Relaxed surfaces of NbW5 (Cmmm)

Miller indices refer to the conventional cell with roughly a = 4.5 Å, b = 13.5 Å, c = 3.2 Å. A slab's termination, or an adsorbate's site, needn't be the most stable one. Unless it was free, the lattice is the bulk crystal's, which may come from another functional.

A (010) slab (2 Nb and 10 W atoms), relaxed in RPBE with the first 6 atoms held:
12
Lattice="3.2108 0 0 0 4.5489 0 0 0 26.1433" pbc="T T F"
Nb 0 0 6.132
W 1.605 2.274 6.278
W 1.605 0 8.43
W 0 2.274 8.418
W 0 0 10.681
W 1.605 2.274 10.662
Nb 0 2.274 12.95
W 1.605 0 12.952
W 0 0 15.243
W 1.605 2.274 15.265
W 1.605 0 17.412
W 0 2.274 17.411

A (010) slab with C added as an adsorbate (1 C, 8 Nb and 40 W atoms), relaxed in RPBE with the first 24 atoms held:
49
Lattice="6.4217 4.5489 0 -6.4217 4.5489 0 0 0 26.1433" pbc="T T F"
W -3.211 2.274 6.221
W 0 2.274 6.221
W 3.211 2.274 6.221
W -4.816 4.549 6.221
W -1.605 4.549 6.221
W 1.605 4.549 6.221
W 4.816 4.549 6.221
W 0 6.823 6.221
W 0 0 8.39
W -1.605 2.274 8.367
W 1.605 2.274 8.367
W -3.211 4.549 8.39
W 0 4.549 8.39
W 3.211 4.549 8.39
W -1.605 6.823 8.367
W 1.605 6.823 8.367
Nb -3.211 2.274 10.681
Nb 0 2.274 10.681
Nb 3.211 2.274 10.681
W -4.816 4.549 10.681
W -1.605 4.549 10.681
W 1.605 4.549 10.681
W 4.816 4.549 10.681
Nb 0 6.823 10.681
W 0 0 12.955
W -1.601 2.274 12.961
W 1.607 2.274 12.971
W -3.211 4.547 12.962
W 0 4.549 12.955
W 3.211 4.55 12.962
W -1.607 6.823 12.971
W 1.601 6.823 12.961
W -3.211 2.274 15.194
W 0.03 2.275 15.188
W 3.211 2.275 15.237
W -4.816 4.535 15.214
W -1.606 4.535 15.214
W 1.606 4.563 15.214
W 4.816 4.563 15.214
W -0.03 6.823 15.188
W -1.597 2.275 17.402
W 1.601 2.274 17.364
W -1.601 6.823 17.364
W 1.597 6.824 17.402
Nb 0 0.001 17.493
Nb 0 4.55 17.493
Nb -3.211 4.543 17.561
Nb 3.211 4.555 17.561
C -3.211 2.275 18.566

A (010) slab with C added as an adsorbate (1 C, 8 Nb and 40 W atoms), relaxed in RPBE with the first 24 atoms held:
49
Lattice="6.4217 4.5489 0 -6.4217 4.5489 0 0 0 26.1433" pbc="T T F"
Nb 0 0 6.132
Nb -3.211 4.549 6.132
Nb 0 4.549 6.132
Nb 3.211 4.549 6.132
W -1.605 2.274 6.278
W 1.605 2.274 6.278
W -1.605 6.823 6.278
W 1.605 6.823 6.278
W -3.211 2.274 8.418
W 0 2.274 8.418
W 3.211 2.274 8.418
W -4.816 4.549 8.43
W -1.605 4.549 8.43
W 1.605 4.549 8.43
W 4.816 4.549 8.43
W 0 6.823 8.418
W 0 0 10.681
W -1.605 2.274 10.662
W 1.605 2.274 10.662
W -3.211 4.549 10.681
W 0 4.549 10.681
W 3.211 4.549 10.681
W -1.605 6.823 10.662
W 1.605 6.823 10.662
Nb -3.211 2.275 12.946
Nb 3.211 2.275 12.946
W -1.596 4.549 12.945
W 1.596 4.549 12.945
Nb 0 2.269 12.96
W -4.821 4.549 12.961
W 4.821 4.549 12.961
Nb 0 6.83 12.959
W -3.157 4.55 15.196
W 3.157 4.55 15.196
W 0 0.001 15.26
W -1.603 2.253 15.283
W 1.603 2.253 15.283
W 0 4.55 15.251
W -1.603 6.847 15.283
W 1.603 6.847 15.283
W 0 2.181 17.442
W -3.211 2.276 17.416
W 3.211 2.276 17.416
W -1.518 4.55 17.441
W 1.518 4.55 17.441
W 0 6.918 17.441
W -4.477 4.55 17.456
W 4.477 4.55 17.456
C 0 0.001 17.912

A (010) slab with O added as an adsorbate (8 Nb, 1 O and 40 W atoms), relaxed in RPBE with the first 24 atoms held:
49
Lattice="6.4217 4.5489 0 -6.4217 4.5489 0 0 0 26.1433" pbc="T T F"
W -3.211 2.274 6.221
W 0 2.274 6.221
W 3.211 2.274 6.221
W -4.816 4.549 6.221
W -1.605 4.549 6.221
W 1.605 4.549 6.221
W 4.816 4.549 6.221
W 0 6.823 6.221
W 0 0 8.39
W -1.605 2.274 8.367
W 1.605 2.274 8.367
W -3.211 4.549 8.39
W 0 4.549 8.39
W 3.211 4.549 8.39
W -1.605 6.823 8.367
W 1.605 6.823 8.367
Nb -3.211 2.274 10.681
Nb 0 2.274 10.681
Nb 3.211 2.274 10.681
W -4.816 4.549 10.681
W -1.605 4.549 10.681
W 1.605 4.549 10.681
W 4.816 4.549 10.681
Nb 0 6.823 10.681
W -0.002 0.001 12.957
W -1.606 2.274 12.963
W 1.605 2.272 12.968
W -0.001 4.547 12.958
W 3.212 4.547 12.958
W -3.209 4.55 12.957
W -1.605 6.823 12.963
W 1.605 6.826 12.97
W -3.211 2.276 15.22
W -0.01 2.274 15.217
W -4.816 4.548 15.216
W -1.605 4.556 15.192
W 1.605 4.551 15.199
W 4.816 4.556 15.192
W -3.201 6.823 15.217
W 0 6.825 15.22
W -1.61 2.269 17.35
W 1.605 2.352 17.329
W -1.6 6.818 17.35
W 1.605 6.782 17.396
Nb -6.39 4.555 17.542
Nb -3.242 4.555 17.542
Nb -0.019 4.561 17.487
Nb 3.23 4.561 17.487
O -4.816 3.802 18.706

A (010) slab with O added as an adsorbate (8 Nb, 1 O and 40 W atoms), relaxed in RPBE with the first 24 atoms held:
49
Lattice="6.4217 4.5489 0 -6.4217 4.5489 0 0 0 26.1433" pbc="T T F"
W -3.211 2.274 6.221
W 0 2.274 6.221
W 3.211 2.274 6.221
W -4.816 4.549 6.221
W -1.605 4.549 6.221
W 1.605 4.549 6.221
W 4.816 4.549 6.221
W 0 6.823 6.221
W 0 0 8.39
W -1.605 2.274 8.367
W 1.605 2.274 8.367
W -3.211 4.549 8.39
W 0 4.549 8.39
W 3.211 4.549 8.39
W -1.605 6.823 8.367
W 1.605 6.823 8.367
Nb -3.211 2.274 10.681
Nb 0 2.274 10.681
Nb 3.211 2.274 10.681
W -4.816 4.549 10.681
W -1.605 4.549 10.681
W 1.605 4.549 10.681
W 4.816 4.549 10.681
Nb 0 6.823 10.681
W 0 0.001 12.95
W -1.603 2.275 12.963
W 1.605 2.276 12.969
W 0 4.549 12.95
W 3.211 4.549 12.962
W -3.211 4.55 12.961
W -1.605 6.825 12.969
W 1.603 6.823 12.963
W -3.211 2.274 15.212
W 0.012 2.274 15.196
W 3.211 2.276 15.225
W -4.815 4.54 15.207
W -1.607 4.54 15.207
W 1.605 4.559 15.211
W 4.816 4.559 15.211
W -0.012 6.823 15.196
W 1.596 2.275 17.35
W -1.596 6.823 17.35
W -1.606 2.274 17.403
W 1.606 6.823 17.403
Nb -0.001 0.004 17.476
Nb 3.211 4.511 17.523
Nb -3.211 4.561 17.523
Nb 0.001 4.553 17.476
O -3.211 2.491 18.633

A (131) slab (4 Nb and 20 W atoms), relaxed in RPBE:
24
Lattice="5.5679 0 0 -0.0066 7.876 0 0 0 21.6241" pbc="T T F"
Nb 0.014 3.952 7.362
W 1.878 1.316 7.497
W 4.662 1.265 7.491
W 2.783 3.97 7.485
W 0.932 6.608 7.499
W 3.708 6.574 7.497
W 0.009 0 9.676
W 0.945 2.636 9.661
Nb 3.737 2.643 9.669
W 1.857 5.262 9.665
W 4.652 5.282 9.671
W 2.787 7.863 9.672
W 0.017 3.957 11.948
Nb 1.857 1.315 11.955
W 4.649 1.321 11.963
W 2.801 3.971 11.952
W 0.936 6.551 11.953
W 3.731 6.571 11.959
W 3.716 2.641 14.127
W 0.932 2.693 14.133
W 4.656 5.226 14.125
W 1.88 5.259 14.127
W 2.804 7.864 14.139
Nb 0.012 0.005 14.262

A (131) slab with C added as an adsorbate (1 C, 8 Nb and 40 W atoms), relaxed in RPBE with the first 24 atoms held:
49
Lattice="5.5613 7.876 0 -5.5745 7.876 0 0 0 21.6241" pbc="T T F"
Nb 0.014 3.952 6.112
Nb 0.008 11.828 6.112
W -2.785 3.97 6.235
W 2.783 3.97 6.235
W -4.636 6.608 6.249
W -1.86 6.574 6.247
W 0.932 6.608 6.249
W 3.708 6.574 6.247
W -0.912 9.141 6.241
W 4.656 9.141 6.241
W -3.697 9.192 6.247
W 1.871 9.192 6.247
Nb -1.831 2.643 8.419
W 0.945 2.636 8.411
W -3.711 5.262 8.415
W -0.916 5.282 8.421
W 1.857 5.262 8.415
W -5.566 7.876 8.426
W -2.781 7.863 8.422
W 0.002 7.876 8.426
W 2.787 7.863 8.422
Nb -1.837 10.519 8.419
W 0.939 10.512 8.411
W -0.923 13.158 8.421
W -0.917 1.335 10.724
W -2.788 3.955 10.696
W -0.003 3.982 10.653
W 2.792 3.977 10.716
W -4.625 6.546 10.716
W -1.821 6.542 10.658
W 0.955 6.562 10.696
W 3.751 6.579 10.705
W -0.929 9.186 10.723
Nb 1.846 9.19 10.686
W -0.014 11.825 10.694
Nb -3.722 9.19 10.751
W 0.729 2.946 12.919
W -0.914 5.248 12.894
W 1.934 5.344 12.876
W -2.585 7.59 12.908
W 2.83 7.875 12.906
W -1.899 10.502 12.875
W 3.613 10.505 12.878
W 0.888 10.554 12.899
W 1.812 13.047 12.877
W -0.925 13.1 12.911
Nb -5.518 7.91 13.005
Nb 0.105 7.897 13.017
C -3.656 9.249 13.296

A (131) slab with C added as an adsorbate (1 C, 8 Nb and 40 W atoms), relaxed in RPBE with the first 24 atoms held:
49
Lattice="5.5613 7.876 0 -5.5745 7.876 0 0 0 21.6241" pbc="T T F"
Nb 0.014 3.952 6.112
Nb 0.008 11.828 6.112
W -2.785 3.97 6.235
W 2.783 3.97 6.235
W -4.636 6.608 6.249
W -1.86 6.574 6.247
W 0.932 6.608 6.249
W 3.708 6.574 6.247
W -0.912 9.141 6.241
W 4.656 9.141 6.241
W -3.697 9.192 6.247
W 1.871 9.192 6.247
Nb -1.831 2.643 8.419
W 0.945 2.636 8.411
W -3.711 5.262 8.415
W -0.916 5.282 8.421
W 1.857 5.262 8.415
W -5.566 7.876 8.426
W -2.781 7.863 8.422
W 0.002 7.876 8.426
W 2.787 7.863 8.422
Nb -1.837 10.519 8.419
W 0.939 10.512 8.411
W -0.923 13.158 8.421
W -0.932 1.322 10.731
W -2.748 3.982 10.696
W 0.043 3.965 10.695
W -1.836 6.57 10.687
W 0.942 6.566 10.711
W 3.732 6.57 10.724
Nb -3.741 9.18 10.703
W -0.952 9.187 10.707
Nb 1.829 9.221 10.655
W -2.765 11.843 10.719
W 0.031 11.807 10.651
W 0.92 14.411 10.717
W -1.798 2.722 12.877
W 0.937 2.695 12.913
W -0.882 5.239 12.882
W -3.593 5.267 12.876
W 1.919 5.285 12.872
W -2.802 7.858 12.904
W 2.603 8.167 12.915
W -1.918 10.425 12.878
W 0.926 10.535 12.901
W -0.718 12.827 12.911
Nb -0.097 7.873 13.011
Nb 5.513 7.853 13.006
C 3.676 6.52 13.303

A (131) slab with O added as an adsorbate (8 Nb, 1 O and 40 W atoms), relaxed in RPBE with the first 24 atoms held:
49
Lattice="5.5613 7.876 0 -5.5745 7.876 0 0 0 21.6241" pbc="T T F"
Nb 0.014 3.952 6.112
Nb 0.008 11.828 6.112
W -2.785 3.97 6.235
W 2.783 3.97 6.235
W -4.636 6.608 6.249
W -1.86 6.574 6.247
W 0.932 6.608 6.249
W 3.708 6.574 6.247
W -0.912 9.141 6.241
W 4.656 9.141 6.241
W -3.697 9.192 6.247
W 1.871 9.192 6.247
Nb -1.831 2.643 8.419
W 0.945 2.636 8.411
W -3.711 5.262 8.415
W -0.916 5.282 8.421
W 1.857 5.262 8.415
W -5.566 7.876 8.426
W -2.781 7.863 8.422
W 0.002 7.876 8.426
W 2.787 7.863 8.422
Nb -1.837 10.519 8.419
W 0.939 10.512 8.411
W -0.923 13.158 8.421
W -0.917 1.319 10.703
W -2.766 3.971 10.689
W 0.019 3.958 10.694
W 2.807 3.982 10.688
W -4.637 6.554 10.691
W -1.833 6.569 10.709
W 0.942 6.556 10.693
W 3.734 6.572 10.702
Nb -3.714 9.198 10.708
W -0.924 9.202 10.722
Nb 1.853 9.185 10.702
W 0.004 11.833 10.694
W -1.843 2.633 12.87
W 0.921 2.703 12.853
W -0.908 5.231 12.857
W -3.69 5.266 12.866
W 1.89 5.271 12.861
W -2.802 7.81 12.908
W 2.814 7.863 12.892
W -1.832 10.51 12.933
W 1.005 10.603 12.858
W -0.917 13.084 12.873
Nb -5.559 7.882 13.003
Nb 0.01 7.904 13.056
O -1.545 8.871 14.141

A (131) slab with O added as an adsorbate (8 Nb, 1 O and 40 W atoms), relaxed in RPBE with the first 24 atoms held:
49
Lattice="5.5613 7.876 0 -5.5745 7.876 0 0 0 21.6241" pbc="T T F"
Nb 0.014 3.952 6.112
Nb 0.008 11.828 6.112
W -2.785 3.97 6.235
W 2.783 3.97 6.235
W -4.636 6.608 6.249
W -1.86 6.574 6.247
W 0.932 6.608 6.249
W 3.708 6.574 6.247
W -0.912 9.141 6.241
W 4.656 9.141 6.241
W -3.697 9.192 6.247
W 1.871 9.192 6.247
Nb -1.831 2.643 8.419
W 0.945 2.636 8.411
W -3.711 5.262 8.415
W -0.916 5.282 8.421
W 1.857 5.262 8.415
W -5.566 7.876 8.426
W -2.781 7.863 8.422
W 0.002 7.876 8.426
W 2.787 7.863 8.422
Nb -1.837 10.519 8.419
W 0.939 10.512 8.411
W -0.923 13.158 8.421
W -0.913 1.33 10.717
W -2.771 3.966 10.697
W 0.008 3.961 10.682
W 2.791 3.966 10.706
W -4.625 6.552 10.709
W -1.837 6.56 10.694
W 0.937 6.551 10.697
W 3.734 6.57 10.698
Nb -3.719 9.189 10.708
W -0.93 9.189 10.715
Nb 1.851 9.193 10.698
W 0.01 11.83 10.69
W -1.843 2.638 12.877
W 0.919 2.684 12.935
W -0.922 5.222 12.854
W -3.692 5.26 12.875
W 1.875 5.263 12.854
W -2.776 7.86 12.937
W 2.814 7.876 12.881
W -1.833 10.541 12.896
W 0.905 10.559 12.877
W -0.92 13.094 12.866
Nb 5.515 7.841 13.014
Nb 0.011 7.884 12.979
O -3.276 9.514 14.088

A (131) slab with O added as an adsorbate (8 Nb, 1 O and 40 W atoms), relaxed in RPBE with the first 24 atoms held:
49
Lattice="5.5613 7.876 0 -5.5745 7.876 0 0 0 21.6241" pbc="T T F"
Nb 0.014 3.952 6.112
Nb 0.008 11.828 6.112
W -2.785 3.97 6.235
W 2.783 3.97 6.235
W -4.636 6.608 6.249
W -1.86 6.574 6.247
W 0.932 6.608 6.249
W 3.708 6.574 6.247
W -0.912 9.141 6.241
W 4.656 9.141 6.241
W -3.697 9.192 6.247
W 1.871 9.192 6.247
Nb -1.831 2.643 8.419
W 0.945 2.636 8.411
W -3.711 5.262 8.415
W -0.916 5.282 8.421
W 1.857 5.262 8.415
W -5.566 7.876 8.426
W -2.781 7.863 8.422
W 0.002 7.876 8.426
W 2.787 7.863 8.422
Nb -1.837 10.519 8.419
W 0.939 10.512 8.411
W -0.923 13.158 8.421
W -0.918 1.326 10.71
W -2.769 3.969 10.696
W 0.018 3.964 10.684
W 2.788 3.968 10.705
W -4.627 6.551 10.703
W -1.828 6.567 10.696
W 0.937 6.552 10.699
W 3.724 6.568 10.701
Nb -3.715 9.191 10.715
W -0.928 9.187 10.718
Nb 1.847 9.186 10.698
W 0.01 11.831 10.686
W -1.85 2.635 12.847
W -0.902 5.235 12.855
W 1.873 5.244 12.874
W -3.695 5.259 12.85
W 2.802 7.865 12.886
W -1.77 10.574 12.861
W 0.922 10.555 12.878
W -0.926 13.114 12.869
W 0.944 2.666 12.953
W -2.772 7.885 12.957
Nb 0.002 7.886 13.013
Nb 5.538 7.859 13.022
O -4.113 8.928 14.137
